Relaxed structures from a DFT study of As on Si's site next to As on Si's site in SiO2 (P3221)

They can include metastable forms, forms that only their symmetry keeps from distorting, and reference structures, such as a clean host or a free molecule. Many lattices were held, and may come from another functional. Learned potentials proposed many of the starting structures, and made any amorphous part.

A supercell with the defect (2 As, 96 O and 46 Si atoms, charge +1, net moment 1 μB), relaxed in HSE06:
144
Lattice="-12.2981 4.2602 0 -2.4596 -12.7805 0 7.3788 4.2602 10.8321" pbc="T T T"
Si -6.104 -10.541 0.014
Si -10.992 -2.012 0.001
Si -6.108 -1.969 0.02
As -3.752 -6.235 0.145
O -11.982 -6.038 0.63
O -7.03 -5.966 0.623
O -2.139 -6.036 0.579
O -12.048 2.446 0.638
O -7.1 2.517 0.639
O -4.658 -10.285 0.672
O -9.57 -1.753 0.697
O -4.647 -1.751 0.655
O -2.172 -10.971 1.111
O -2.216 -2.578 1.146
O -12.029 -2.544 1.129
O -9.561 1.761 1.124
O -9.502 -6.702 1.158
O -7.104 -2.479 1.178
O -4.653 1.727 1.163
O -4.608 -6.476 1.566
Si -3.62 -10.795 1.793
Si -10.972 -6.516 1.798
Si -1.145 -6.547 1.824
Si -8.552 -2.257 1.844
Si -3.651 -2.278 1.813
Si -11.007 1.994 1.785
Si -6.106 1.996 1.798
Si -6.219 -6.383 1.942
O -11.471 -7.905 2.444
O -1.754 -7.892 2.431
O -6.65 0.627 2.444
O -1.62 0.572 2.41
O -6.674 -7.821 2.451
O -9.052 -3.651 2.474
O -4.226 -3.647 2.454
O -11.5 0.613 2.452
O -1.091 -5.392 2.932
O 1.384 -1.13 2.928
O -3.554 -9.693 2.974
O -10.937 -5.395 2.958
O -8.474 -1.158 3.021
O -3.516 -1.164 2.97
O -6.009 3.11 2.964
O -6.239 -5.266 3.089
Si -7.553 -8.525 3.615
Si -2.637 -8.545 3.628
Si -9.994 -4.275 3.627
Si -0.14 -4.262 3.604
Si -7.553 0.013 3.629
Si -2.557 -0.023 3.583
Si -9.973 4.257 3.587
Si -5.144 -4.213 3.663
O 1.382 1.138 4.223
O -3.469 1.154 4.196
O -8.498 -7.425 4.305
O -3.572 -7.417 4.285
O -10.925 -3.132 4.274
O -1.079 -3.134 4.257
O -5.991 -3.027 4.316
O -8.508 1.14 4.272
O -4.06 3.663 4.696
O -1.654 -9.148 4.751
O -9.078 -4.911 4.792
O -4.194 -4.917 4.755
O 0.787 -4.896 4.758
O -1.631 -0.628 4.758
O -6.589 -0.545 4.798
O -9.062 3.64 4.774
Si -3.511 2.293 5.332
Si -8.544 -6.282 5.442
Si -3.646 -6.277 5.425
Si 1.301 -6.266 5.426
Si -1.135 -2.01 5.415
Si 1.328 2.249 5.391
Si -8.528 2.27 5.419
Si -6.054 -1.906 5.466
O -2.184 -6.013 6.046
O -7.047 2.492 6.029
O -2.063 2.533 5.988
O 2.792 2.48 6.018
O -7.084 -6.028 6.067
O -9.545 -1.758 6.086
O 0.327 -1.786 6.066
O -4.594 -1.679 6.096
O -4.513 1.826 6.504
O -4.634 -6.775 6.599
O 0.285 -6.741 6.581
O -2.147 -2.496 6.572
O 2.809 -2.467 6.636
O -7.058 -2.429 6.619
O 0.352 1.756 6.581
O -7.067 6 6.622
Si -5.975 1.983 7.117
Si -6.092 -6.529 7.236
Si -1.175 -6.495 7.212
Si -8.527 -2.251 7.231
Si 1.322 -2.272 7.235
Si -3.594 -2.243 7.231
Si -1.117 2.017 7.192
Si 3.763 2.014 7.214
O -6.357 0.456 7.618
O -4.146 -3.63 7.836
O -1.675 0.643 7.822
O -1.674 -7.877 7.865
O 3.273 -7.877 7.91
O 0.825 -3.653 7.888
O 3.223 0.644 7.887
O -4.174 4.869 7.869
O 3.809 3.155 8.347
O -6.018 -5.4 8.386
O -1.112 -5.358 8.357
O 3.819 -5.375 8.418
O -3.494 -1.156 8.418
O 1.375 -1.153 8.413
O -5.977 3.009 8.371
O -1.074 3.129 8.36
Si 2.305 -8.527 9.032
Si -0.15 -4.258 9.029
Si -5.075 -4.249 9.003
Si -2.57 0.019 9.01
Si 2.248 0.047 9.006
As -7.487 0.174 8.959
Si -5.091 4.21 9.019
Si -0.157 4.281 9.015
O -6.01 -3.088 9.629
O -1.099 5.422 9.646
O 1.375 -7.391 9.684
O -1.05 -3.084 9.668
O -3.516 1.144 9.665
O 1.328 1.156 9.692
O -6.065 5.313 9.673
O 3.307 -3.325 10.037
O -4.146 -4.855 10.175
O 0.74 -4.908 10.203
O -1.608 -0.57 10.167
O -6.505 -0.548 10.178
O 3.235 -0.527 10.223
O -4.154 3.62 10.192
O 5.671 3.572 10.176
O 0.763 3.663 10.19
Si -6.053 -1.994 10.807
Si -1.127 -1.959 10.815
Si 6.178 2.19 10.825
Si -1.171 6.537 10.811
